Relaxed structures: Pd(111) on KTaO3(110) (cubic perovskite structure)

The metal film is strained to fit the substrate, and the learned potential PET-MAD placed it. DFT then relaxed the substrate's upper half and the film's two nearest planes, with the rest of the film rigid.

The substrate's slab alone (9 K, 27 O and 9 Ta atoms), relaxed in r2SCAN+rVV10:
45
Lattice="-5.6299 3.981 0 -5.6299 -7.9619 0 0 0 28.1729" pbc="T T F"
O -7.294 -5.971 5.5
O -7.294 -1.99 5.5
O -1.664 -1.99 5.5
K -5.757 -3.981 6.349
K -5.757 0 6.349
K -0.127 0 6.349
O -8.741 -3.981 6.815
O -3.111 -3.981 6.815
O -3.111 0 6.815
Ta -8.39 -5.972 6.911
Ta -8.39 -1.991 6.911
Ta -2.76 -1.991 6.911
O -4.484 -5.971 8.116
O -4.484 -1.99 8.116
O -4.484 1.991 8.116
O -7.201 -5.971 8.311
O -7.201 -1.99 8.311
O -1.571 -1.99 8.311
Ta -5.63 -5.971 9.638
K -8.445 -3.981 9.638
O -5.63 -3.981 9.638
K -2.815 -3.981 9.638
Ta -5.63 -1.99 9.638
O -5.63 0 9.638
K -2.815 0 9.638
O 0 0 9.638
Ta -5.63 1.991 9.638
O -7.202 -5.969 10.966
O -7.208 -1.993 10.956
O -1.573 -1.991 10.966
O -4.48 -5.971 11.156
O -4.485 -1.993 11.161
O -4.483 1.991 11.159
Ta -8.385 -5.972 12.371
Ta -8.379 -1.992 12.369
Ta -2.755 -1.992 12.371
O -8.74 -3.979 12.472
O -3.107 -3.985 12.472
O -3.108 -0.001 12.465
K -5.748 -3.989 12.875
K -5.747 0.006 12.904
K -0.124 -0.001 12.895
O -7.278 -5.976 13.771
O -7.252 -1.991 13.757
O -1.649 -1.99 13.772

The substrate's slab alone (9 K, 27 O and 9 Ta atoms), relaxed in r2SCAN+rVV10:
45
Lattice="-5.6299 3.981 0 -5.6299 -7.9619 0 0 0 28.1729" pbc="T T F"
O -7.294 -5.971 5.5
O -7.294 -1.99 5.5
O -1.664 -1.99 5.5
K -5.757 -3.981 6.349
K -5.757 0 6.349
K -0.127 0 6.349
O -8.741 -3.981 6.815
O -3.111 -3.981 6.815
O -3.111 0 6.815
Ta -8.39 -5.972 6.911
Ta -8.39 -1.991 6.911
Ta -2.76 -1.991 6.911
O -4.484 -5.971 8.116
O -4.484 -1.99 8.116
O -4.484 1.991 8.116
O -7.201 -5.971 8.311
O -7.201 -1.99 8.311
O -1.571 -1.99 8.311
Ta -5.63 -5.971 9.638
K -8.445 -3.981 9.638
O -5.63 -3.981 9.638
K -2.815 -3.981 9.638
Ta -5.63 -1.99 9.638
O -5.63 0 9.638
K -2.815 0 9.638
O 0 0 9.638
Ta -5.63 1.991 9.638
O -7.204 -5.971 10.961
O -7.204 -1.99 10.961
O -1.574 -1.99 10.961
O -4.489 -5.971 11.164
O -4.489 -1.99 11.164
O -4.489 1.991 11.164
Ta -8.391 -5.971 12.362
Ta -8.391 -1.99 12.362
Ta -2.762 -1.99 12.362
O -8.741 -3.981 12.457
O -3.111 -3.981 12.457
O -3.111 0 12.457
K -5.758 -3.981 12.93
K -5.758 0.001 12.93
K -0.128 0.001 12.93
O -7.299 -5.971 13.775
O -7.299 -1.99 13.775
O -1.669 -1.99 13.775

The strained film alone (44 Pd atoms), relaxed in r2SCAN+rVV10:
44
Lattice="-5.6299 3.981 0 -5.6299 -7.9619 0 0 0 28.1729" pbc="T T F"
Pd -5.846 -7.793 15.793
Pd -6.358 -5.259 15.793
Pd -8.917 -4.535 15.793
Pd -4.311 -3.45 15.793
Pd -6.87 -2.726 15.793
Pd -9.429 -2.002 15.793
Pd -2.264 -1.64 15.793
Pd -4.823 -0.916 15.793
Pd -7.382 -0.193 15.793
Pd -2.776 0.893 15.793
Pd -5.335 1.617 15.793
Pd -6.982 -6.668 18.139
Pd -4.935 -4.858 18.139
Pd -7.494 -4.134 18.139
Pd -10.053 -3.411 18.139
Pd -2.888 -3.049 18.139
Pd -5.447 -2.325 18.139
Pd -8.006 -1.601 18.139
Pd -3.4 -0.515 18.139
Pd -5.959 0.208 18.139
Pd -3.912 2.018 18.139
Pd -6.471 2.742 18.139
Pd -5.528 -6.264 20.461
Pd -8.087 -5.54 20.461
Pd -3.481 -4.454 20.461
Pd -6.04 -3.73 20.461
Pd -8.599 -3.006 20.461
Pd -3.993 -1.921 20.461
Pd -6.552 -1.197 20.461
Pd -1.945 -0.111 20.461
Pd -4.504 0.613 20.461
Pd -7.064 1.336 20.461
Pd -5.016 3.146 20.461
Pd -6.552 -5.178 22.707
Pd -9.111 -4.454 22.707
Pd -4.504 -3.368 22.707
Pd -7.063 -2.645 22.707
Pd -9.623 -1.921 22.707
Pd -2.457 -1.559 22.707
Pd -5.016 -0.835 22.707
Pd -7.575 -0.111 22.707
Pd -0.41 0.251 22.707
Pd -2.969 0.974 22.707
Pd -5.528 1.698 22.707
